Relaxed point defects in WN4Si2 (R-3m)

Each is one defect in a periodic cell, named by the atoms that it adds and removes. Nearby atoms may have rearranged, and its site needn't be the most stable one. Unless it was free, the lattice is the bulk crystal's, which may come from another functional.

C in place of one N atom (CN71Si36W18, charge +1), relaxed in r2SCAN+rVV10:
126
Lattice="-4.3403 -7.5176 0 4.3403 -7.5176 0 1.4468 0.8353 19.9136" pbc="T T T"
N 1.438 -9.198 1.413
N 2.896 -6.671 1.412
N 0.015 -1.681 1.413
N 0.003 -11.697 1.451
N -1.444 -9.191 1.451
N -2.89 -6.686 1.455
N 0.002 -6.685 1.455
N -1.444 -4.18 1.454
N 1.449 -4.18 1.451
Si -0.003 -13.368 1.924
Si -1.445 -10.859 1.922
Si 1.449 -10.854 1.924
Si -2.895 -8.357 1.926
Si 0.006 -8.356 1.925
Si 2.896 -8.353 1.9
Si 1.454 -5.85 1.924
Si -1.445 -5.847 1.931
Si 0.003 -3.337 1.924
N 0 -13.354 3.674
N -1.445 -10.854 3.672
N 1.443 -10.854 3.673
N -2.888 -8.351 3.676
N -0.002 -8.351 3.675
C 2.895 -8.349 3.7
N -1.446 -5.841 3.679
N 1.45 -5.837 3.674
N 0.007 -3.337 3.674
W 1.44 -12.514 4.916
W -0.003 -10.016 4.913
W 2.894 -10.005 4.911
W -1.446 -7.506 4.916
W 1.444 -7.505 4.913
W 4.341 -7.507 4.912
W 0.006 -4.997 4.916
W 2.894 -4.994 4.913
W 1.45 -2.498 4.913
N -0.003 -13.347 6.155
N -1.445 -10.854 6.154
N 1.435 -10.855 6.155
N -2.885 -8.358 6.155
N -0.007 -8.358 6.155
N 2.894 -8.347 6.168
N -1.446 -5.841 6.152
N 1.452 -5.829 6.155
N 0.015 -3.337 6.155
Si 0.001 -13.364 7.898
Si -1.444 -10.859 7.903
Si 1.448 -10.858 7.898
Si -2.89 -8.356 7.898
Si 0.002 -8.356 7.898
Si 2.896 -8.353 7.907
Si -1.444 -5.847 7.897
Si 1.451 -5.846 7.898
Si 0.004 -3.341 7.898
N 0.003 -11.697 8.384
N -1.443 -9.193 8.386
N 1.448 -9.192 8.385
N -2.89 -6.686 8.375
N 0.003 -6.686 8.375
N 2.897 -6.683 8.386
N -1.443 -4.179 8.377
N 1.45 -4.179 8.384
N 0.005 -1.675 8.385
N 1.444 -12.527 11.526
N -0.002 -10.021 11.526
N 2.891 -10.021 11.526
N -1.449 -7.515 11.526
N 1.444 -7.515 11.526
N 4.338 -7.515 11.526
N -0.002 -5.009 11.526
N 2.891 -5.009 11.526
N 1.444 -2.503 11.526
Si 1.445 -10.859 12.013
Si -0.002 -8.353 12.013
Si 2.892 -8.353 12.014
Si -1.449 -5.847 12.013
Si 1.445 -5.847 12.013
Si 4.338 -5.847 12.013
Si -0.002 -3.341 12.013
Si 2.892 -3.341 12.013
Si 1.445 -0.836 12.014
N 1.446 -10.864 13.752
N 0 -8.358 13.752
N 2.893 -8.358 13.752
N -1.447 -5.852 13.752
N 1.446 -5.852 13.752
N 4.34 -5.852 13.752
N 0 -3.346 13.752
N 2.893 -3.346 13.752
N 1.446 -0.84 13.752
W 0 -11.703 15.001
W -1.447 -9.197 15.001
W 1.447 -9.197 15.001
W -2.893 -6.691 15.001
W 0 -6.691 15.001
W 2.894 -6.691 15.001
W -1.447 -4.185 15.001
W 1.447 -4.185 15.001
W 0 -1.679 15.001
N 1.446 -10.864 16.249
N 0 -8.359 16.249
N 2.893 -8.358 16.25
N -1.447 -5.852 16.249
N 1.446 -5.852 16.249
N 0 -3.347 16.249
N 2.893 -3.347 16.249
N 1.446 -0.841 16.25
N 4.34 -5.853 16.25
Si 1.446 -10.86 17.989
Si -0.001 -8.354 17.989
Si 2.892 -8.354 17.991
Si -1.448 -5.848 17.988
Si 1.445 -5.848 17.988
Si 4.339 -5.848 17.991
Si -0.001 -3.342 17.988
Si 2.892 -3.342 17.989
Si 1.446 -0.836 17.991
N 1.446 -12.527 18.472
N -0.002 -10.022 18.473
N 2.892 -10.023 18.472
N -1.448 -7.515 18.472
N 1.444 -7.515 18.472
N 4.339 -7.516 18.474
N -0.002 -5.01 18.473
N 2.891 -5.01 18.472
N 1.445 -2.505 18.472

C in place of one N atom (CN151Si76W38, charge -1), loosely relaxed in r2SCAN+rVV10:
266
Lattice="-10.1273 -7.5176 0 1.4468 -12.5293 0 -2.8935 -1.6706 19.9136" pbc="T T T"
N -8.676 -16.707 1.439
N -5.786 -16.688 1.389
N -7.233 -14.194 1.439
N -4.341 -14.195 1.438
N -1.45 -14.202 1.44
N -8.68 -11.69 1.441
N -5.787 -11.687 1.44
N -2.892 -11.693 1.439
N -0.001 -11.696 1.438
N -10.13 -9.189 1.438
N -7.233 -9.183 1.439
N -4.335 -9.187 1.438
N -1.441 -9.189 1.439
N -8.694 -6.69 1.389
N -5.771 -6.689 1.388
N -2.889 -6.683 1.438
N 0.004 -6.682 1.441
N -4.343 -4.178 1.439
N -1.448 -4.178 1.441
Si -8.672 -18.381 1.932
Si -7.224 -15.872 1.932
Si -4.348 -15.873 1.932
Si -8.677 -13.362 1.935
Si -5.786 -13.36 1.933
Si -2.896 -13.364 1.934
Si -0.002 -13.366 1.933
Si -7.233 -10.85 1.936
Si -4.338 -10.854 1.934
Si -1.443 -10.86 1.934
Si -2.889 -8.353 1.933
Si 0.008 -8.355 1.936
Si -8.681 -8.343 1.932
Si -5.785 -8.342 1.932
Si -4.346 -5.852 1.932
Si -7.233 -5.846 1.904
Si -1.445 -5.849 1.935
Si -2.898 -3.344 1.936
Si -0.002 -3.339 1.935
N -8.682 -18.379 3.664
N -7.231 -15.865 3.664
N -4.339 -15.866 3.664
N -8.678 -13.361 3.666
N -5.786 -13.358 3.665
N -2.893 -13.362 3.665
N -0.003 -13.367 3.665
N -10.129 -10.859 3.666
N -7.233 -10.855 3.667
N -4.336 -10.858 3.666
N -1.445 -10.861 3.665
N -8.683 -8.354 3.664
N -5.781 -8.354 3.664
N -2.887 -8.355 3.665
N 0.005 -8.354 3.667
C -7.232 -5.847 3.677
N -4.335 -5.849 3.664
N -1.442 -5.849 3.666
N -2.894 -3.343 3.667
W -7.229 -17.541 4.924
W -8.676 -15.031 4.921
W -5.785 -15.029 4.92
W -2.895 -15.031 4.92
W -10.126 -12.528 4.92
W -7.232 -12.524 4.92
W -4.339 -12.526 4.92
W -1.446 -12.529 4.92
W -8.682 -10.021 4.921
W -5.783 -10.021 4.921
W -2.889 -10.023 4.92
W 0.002 -10.025 4.921
W -10.129 -7.519 4.92
W -7.231 -7.512 4.924
W -4.335 -7.517 4.919
W -1.443 -7.518 4.92
W -5.789 -5.013 4.924
W -2.89 -5.015 4.921
W -1.448 -2.506 4.92
N -8.688 -18.387 6.178
N -7.228 -15.856 6.178
N -4.343 -15.856 6.177
N -8.678 -13.361 6.175
N -5.786 -13.359 6.175
N -2.893 -13.362 6.175
N -0.002 -13.367 6.175
N -10.128 -10.86 6.175
N -7.233 -10.856 6.174
N -4.336 -10.858 6.175
N -1.445 -10.861 6.175
N -8.693 -8.356 6.178
N -5.771 -8.356 6.178
N -2.888 -8.355 6.175
N 0.004 -8.353 6.174
N -4.328 -5.858 6.178
N -7.232 -5.846 6.19
N -1.442 -5.849 6.175
N -2.894 -3.343 6.173
Si -8.68 -18.378 7.903
Si -10.123 -15.871 7.904
Si -7.231 -15.867 7.903
Si -4.341 -15.868 7.903
Si -8.678 -13.362 7.906
Si -5.786 -13.361 7.906
Si -2.894 -13.364 7.906
Si -0.001 -13.365 7.906
Si -10.128 -10.858 7.906
Si -7.233 -10.855 7.904
Si -4.338 -10.856 7.906
Si -1.444 -10.859 7.906
Si -8.682 -8.352 7.903
Si -5.783 -8.351 7.903
Si -2.89 -8.353 7.906
Si -7.232 -5.846 7.912
Si -4.338 -5.848 7.903
Si -1.445 -5.848 7.906
Si -2.894 -3.342 7.904
N -8.678 -16.705 8.402
N -5.786 -16.701 8.409
N -10.124 -14.2 8.403
N -7.232 -14.195 8.407
N -4.34 -14.196 8.407
N -1.448 -14.201 8.403
N -8.68 -11.691 8.403
N -5.786 -11.69 8.404
N -2.892 -11.693 8.405
N -0.001 -11.696 8.407
N -10.13 -9.189 8.407
N -7.233 -9.186 8.402
N -4.336 -9.188 8.407
N -1.443 -9.189 8.404
N -8.682 -6.683 8.409
N -5.783 -6.683 8.409
N -2.889 -6.683 8.407
N -4.34 -4.176 8.401
N -1.447 -4.177 8.403
N -10.128 -17.541 11.51
N -7.234 -17.541 11.511
N -8.681 -15.035 11.51
N -5.787 -15.035 11.51
N -2.894 -15.035 11.51
N -10.127 -12.529 11.51
N -7.234 -12.529 11.51
N -4.34 -12.529 11.51
N -1.447 -12.529 11.511
N -11.574 -10.023 11.51
N -8.681 -10.023 11.51
N -5.787 -10.023 11.51
N -2.893 -10.023 11.51
N -10.128 -7.517 11.511
N -7.234 -7.517 11.511
N -4.34 -7.517 11.51
N -1.447 -7.517 11.51
N -5.787 -5.011 11.51
N -2.894 -5.011 11.51
Si -8.681 -18.376 11.999
Si -10.127 -15.87 11.999
Si -7.234 -15.87 11.998
Si -4.341 -15.87 11.998
Si -8.681 -13.364 11.998
Si -5.787 -13.364 11.998
Si -2.894 -13.364 11.999
Si -10.128 -10.858 11.999
Si -7.234 -10.858 11.999
Si -4.34 -10.858 11.998
Si -1.447 -10.859 11.999
Si -11.574 -8.353 11.999
Si -8.681 -8.352 11.999
Si -5.787 -8.353 11.998
Si -2.894 -8.353 11.999
Si -7.234 -5.847 11.999
Si -4.341 -5.847 11.998
Si -1.447 -5.847 11.998
Si -2.894 -3.341 11.999
N -8.681 -18.376 13.734
N -10.128 -15.87 13.733
N -7.235 -15.87 13.733
N -4.341 -15.87 13.733
N -11.575 -13.364 13.733
N -8.681 -13.364 13.733
N -5.788 -13.364 13.733
N -2.894 -13.364 13.733
N -10.128 -10.858 13.734
N -7.235 -10.858 13.733
N -4.341 -10.858 13.733
N -1.447 -10.858 13.734
N -11.575 -8.352 13.734
N -8.681 -8.352 13.734
N -5.788 -8.352 13.733
N -2.894 -8.352 13.733
N -7.235 -5.846 13.734
N -4.341 -5.846 13.733
N -2.894 -3.34 13.733
W -10.128 -19.212 14.987
W -8.681 -16.706 14.987
W -5.788 -16.706 14.986
W -10.128 -14.2 14.986
W -7.234 -14.2 14.986
W -4.341 -14.2 14.986
W -1.447 -14.2 14.987
W -11.575 -11.694 14.987
W -8.681 -11.694 14.986
W -5.788 -11.694 14.986
W -2.894 -11.694 14.987
W -10.128 -9.188 14.987
W -7.235 -9.188 14.987
W -4.341 -9.188 14.986
W -1.447 -9.188 14.987
W -8.682 -6.683 14.987
W -5.788 -6.683 14.986
W -2.894 -6.682 14.986
W -4.341 -4.177 14.986
N -8.681 -18.375 16.24
N -10.128 -15.869 16.24
N -7.234 -15.869 16.24
N -4.341 -15.87 16.24
N -11.575 -13.364 16.24
N -8.681 -13.364 16.24
N -5.788 -13.364 16.24
N -2.895 -13.364 16.24
N -10.128 -10.859 16.239
N -7.234 -10.859 16.239
N -4.341 -10.858 16.24
N -1.448 -10.858 16.239
N -11.575 -8.352 16.24
N -8.681 -8.353 16.24
N -5.787 -8.353 16.239
N -2.894 -8.352 16.24
N -7.234 -5.846 16.239
N -4.341 -5.846 16.24
N -2.895 -3.341 16.24
Si -11.575 -18.376 17.975
Si -8.681 -18.376 17.978
Si -10.128 -15.871 17.976
Si -7.233 -15.87 17.976
Si -4.34 -15.87 17.976
Si -11.574 -13.365 17.976
Si -8.681 -13.365 17.975
Si -5.787 -13.365 17.976
Si -2.894 -13.364 17.976
Si -10.127 -10.859 17.975
Si -7.235 -10.859 17.976
Si -4.341 -10.858 17.975
Si -11.575 -8.353 17.978
Si -8.68 -8.353 17.978
Si -5.787 -8.352 17.976
Si -2.894 -8.353 17.976
Si -7.233 -5.846 17.975
Si -4.34 -5.847 17.976
Si -2.893 -3.341 17.976
N -10.129 -17.54 18.458
N -7.233 -17.54 18.458
N -11.575 -15.035 18.459
N -8.681 -15.036 18.459
N -5.787 -15.035 18.459
N -2.893 -15.035 18.459
N -10.128 -12.53 18.459
N -7.234 -12.53 18.459
N -4.341 -12.529 18.459
N -1.448 -12.528 18.457
N -11.574 -10.024 18.458
N -8.681 -10.024 18.457
N -5.788 -10.023 18.459
N -2.895 -10.023 18.459
N -10.127 -7.517 18.458
N -7.233 -7.516 18.458
N -4.341 -7.517 18.459
N -5.786 -5.011 18.459
N -2.894 -5.012 18.459

C in place of one N atom (CN151Si76W38, atomic moments summing to 0.9 μB), loosely relaxed in r2SCAN+rVV10:
266
Lattice="-10.1273 -7.5176 0 1.4468 -12.5293 0 -2.8935 -1.6706 19.9136" pbc="T T T"
N -8.677 -16.704 1.437
N -5.786 -16.688 1.393
N -7.233 -14.194 1.438
N -4.34 -14.194 1.438
N -1.448 -14.2 1.439
N -8.68 -11.69 1.441
N -5.786 -11.688 1.439
N -2.892 -11.692 1.438
N -0.001 -11.694 1.437
N -10.129 -9.188 1.438
N -7.233 -9.183 1.438
N -4.336 -9.187 1.437
N -1.443 -9.187 1.438
N -8.692 -6.688 1.393
N -5.773 -6.687 1.393
N -2.889 -6.681 1.438
N 0.003 -6.68 1.44
N -4.341 -4.175 1.438
N -1.447 -4.176 1.44
Si -8.673 -18.379 1.92
Si -7.226 -15.871 1.92
Si -4.346 -15.871 1.921
Si -8.678 -13.361 1.925
Si -5.786 -13.36 1.923
Si -2.894 -13.363 1.924
Si 0 -13.363 1.923
Si -7.233 -10.851 1.925
Si -4.338 -10.854 1.924
Si -1.444 -10.858 1.923
Si -2.89 -8.351 1.923
Si 0.006 -8.353 1.924
Si -8.68 -8.343 1.921
Si -5.785 -8.342 1.921
Si -7.233 -5.844 1.897
Si -4.345 -5.849 1.92
Si -1.445 -5.847 1.925
Si -2.897 -3.342 1.925
Si -0.001 -3.338 1.925
N -8.686 -18.38 3.658
N -7.232 -15.86 3.659
N -4.339 -15.861 3.659
N -8.678 -13.359 3.662
N -5.786 -13.355 3.661
N -2.895 -13.362 3.661
N -0.005 -13.369 3.661
N -10.131 -10.86 3.662
N -7.232 -10.855 3.662
N -4.334 -10.857 3.661
N -1.444 -10.862 3.661
N -8.686 -8.358 3.66
N -5.779 -8.358 3.659
N -2.884 -8.356 3.661
N 0.005 -8.353 3.661
N -4.33 -5.851 3.659
N -1.441 -5.85 3.662
C -7.232 -5.845 3.68
N -2.894 -3.343 3.662
W -7.233 -17.539 4.912
W -8.679 -15.031 4.911
W -5.786 -15.025 4.909
W -2.893 -15.033 4.91
W -10.126 -12.528 4.912
W -7.232 -12.522 4.911
W -4.339 -12.524 4.911
W -1.449 -12.532 4.911
W -8.683 -10.026 4.911
W -5.783 -10.024 4.911
W -2.887 -10.025 4.911
W 0 -10.024 4.911
W -10.132 -7.52 4.908
W -7.233 -7.515 4.912
W -4.333 -7.521 4.908
W -1.439 -7.521 4.911
W -5.785 -5.01 4.912
W -2.889 -5.013 4.911
W -1.452 -2.51 4.911
N -8.691 -18.387 6.162
N -7.228 -15.852 6.162
N -4.344 -15.852 6.161
N -8.678 -13.36 6.161
N -5.786 -13.356 6.161
N -2.895 -13.363 6.161
N -0.004 -13.368 6.16
N -10.13 -10.859 6.161
N -7.232 -10.855 6.161
N -4.335 -10.856 6.161
N -1.444 -10.862 6.161
N -8.696 -8.358 6.161
N -5.769 -8.358 6.161
N -2.886 -8.356 6.16
N 0.005 -8.353 6.161
N -4.325 -5.858 6.161
N -1.442 -5.85 6.161
N -7.233 -5.845 6.172
N -2.895 -3.343 6.161
Si -8.679 -18.376 7.893
Si -10.124 -15.869 7.896
Si -7.231 -15.866 7.894
Si -4.342 -15.867 7.893
Si -8.678 -13.361 7.897
Si -5.787 -13.36 7.897
Si -2.894 -13.362 7.897
Si -0.001 -13.363 7.896
Si -10.129 -10.856 7.897
Si -7.233 -10.853 7.896
Si -4.339 -10.855 7.897
Si -1.445 -10.858 7.897
Si -2.891 -8.351 7.896
Si -8.682 -8.349 7.893
Si -5.784 -8.349 7.893
Si -7.233 -5.844 7.901
Si -4.339 -5.847 7.893
Si -1.446 -5.847 7.897
Si -2.896 -3.341 7.896
N -8.678 -16.704 8.385
N -5.787 -16.701 8.393
N -10.125 -14.198 8.386
N -7.233 -14.194 8.39
N -4.341 -14.195 8.39
N -1.448 -14.199 8.386
N -8.681 -11.69 8.386
N -5.786 -11.689 8.387
N -2.892 -11.692 8.387
N 0 -11.694 8.39
N -10.129 -9.187 8.39
N -7.233 -9.183 8.385
N -4.337 -9.186 8.39
N -1.444 -9.187 8.387
N -8.682 -6.681 8.393
N -5.784 -6.681 8.393
N -2.891 -6.682 8.39
N -4.342 -4.175 8.385
N -1.447 -4.176 8.386
N -10.127 -17.542 11.499
N -7.234 -17.542 11.5
N -8.68 -15.036 11.498
N -5.787 -15.036 11.499
N -2.893 -15.036 11.498
N -10.127 -12.53 11.498
N -7.233 -12.53 11.499
N -4.339 -12.53 11.498
N -1.446 -12.53 11.499
N -11.574 -10.024 11.499
N -8.68 -10.024 11.499
N -5.787 -10.024 11.499
N -2.893 -10.024 11.499
N -10.127 -7.518 11.5
N -7.234 -7.518 11.5
N -4.34 -7.518 11.499
N -1.446 -7.518 11.498
N -5.787 -5.012 11.499
N -2.893 -5.012 11.499
Si -8.68 -18.377 11.994
Si -10.127 -15.871 11.993
Si -7.233 -15.871 11.993
Si -4.34 -15.871 11.992
Si -8.68 -13.365 11.992
Si -5.786 -13.365 11.992
Si -2.893 -13.366 11.993
Si -10.127 -10.859 11.993
Si -7.233 -10.859 11.993
Si -4.34 -10.859 11.992
Si -1.446 -10.86 11.993
Si -11.574 -8.354 11.994
Si -8.68 -8.353 11.994
Si -5.787 -8.353 11.993
Si -2.893 -8.354 11.993
Si -7.234 -5.848 11.993
Si -4.34 -5.848 11.992
Si -1.447 -5.848 11.992
Si -2.893 -3.342 11.993
N -8.681 -18.375 13.728
N -10.128 -15.869 13.726
N -7.234 -15.869 13.726
N -4.341 -15.869 13.726
N -11.575 -13.363 13.726
N -8.681 -13.363 13.726
N -5.787 -13.363 13.726
N -2.894 -13.363 13.726
N -10.128 -10.857 13.727
N -7.235 -10.857 13.726
N -4.341 -10.857 13.726
N -1.447 -10.858 13.727
N -11.574 -8.352 13.728
N -8.681 -8.352 13.728
N -5.788 -8.351 13.727
N -2.894 -8.352 13.726
N -7.235 -5.846 13.727
N -4.341 -5.846 13.726
N -2.894 -3.34 13.726
W -10.129 -19.21 14.982
W -8.682 -16.704 14.981
W -5.788 -16.704 14.981
W -10.129 -14.198 14.98
W -7.235 -14.199 14.98
W -4.341 -14.198 14.98
W -1.448 -14.198 14.981
W -11.575 -11.693 14.98
W -8.682 -11.693 14.98
W -5.788 -11.693 14.98
W -2.895 -11.692 14.98
W -10.129 -9.187 14.982
W -7.235 -9.187 14.981
W -4.342 -9.187 14.98
W -1.448 -9.187 14.981
W -8.681 -6.681 14.982
W -5.788 -6.681 14.981
W -2.895 -6.681 14.98
W -4.342 -4.175 14.98
N -8.681 -18.375 16.237
N -10.128 -15.869 16.234
N -7.234 -15.869 16.234
N -4.341 -15.869 16.234
N -11.575 -13.363 16.234
N -8.682 -13.363 16.234
N -5.788 -13.363 16.234
N -2.895 -13.363 16.234
N -10.128 -10.858 16.234
N -7.235 -10.858 16.234
N -4.341 -10.857 16.234
N -1.448 -10.857 16.234
N -11.575 -8.352 16.237
N -8.681 -8.352 16.237
N -5.787 -8.352 16.234
N -2.895 -8.351 16.234
N -7.234 -5.845 16.234
N -4.341 -5.845 16.234
N -2.894 -3.34 16.234
Si -11.575 -18.377 17.969
Si -8.681 -18.377 17.973
Si -10.128 -15.871 17.969
Si -7.233 -15.871 17.969
Si -4.34 -15.871 17.969
Si -11.574 -13.365 17.969
Si -8.681 -13.366 17.968
Si -5.787 -13.365 17.968
Si -2.894 -13.365 17.969
Si -10.127 -10.86 17.969
Si -7.234 -10.86 17.969
Si -4.341 -10.859 17.968
Si -11.574 -8.354 17.973
Si -8.68 -8.354 17.973
Si -5.787 -8.353 17.969
Si -2.894 -8.353 17.969
Si -7.233 -5.847 17.969
Si -4.34 -5.848 17.969
Si -2.893 -3.342 17.969
N -10.129 -17.541 18.458
N -7.233 -17.541 18.458
N -11.575 -15.035 18.459
N -8.681 -15.036 18.459
N -5.787 -15.036 18.459
N -2.893 -15.036 18.459
N -10.127 -12.53 18.459
N -7.234 -12.531 18.459
N -4.341 -12.53 18.459
N -1.448 -12.529 18.457
N -11.574 -10.025 18.458
N -8.681 -10.026 18.458
N -5.788 -10.024 18.458
N -2.894 -10.024 18.458
N -10.127 -7.518 18.46
N -7.233 -7.517 18.458
N -4.34 -7.518 18.459
N -5.786 -5.012 18.459
N -2.894 -5.012 18.459
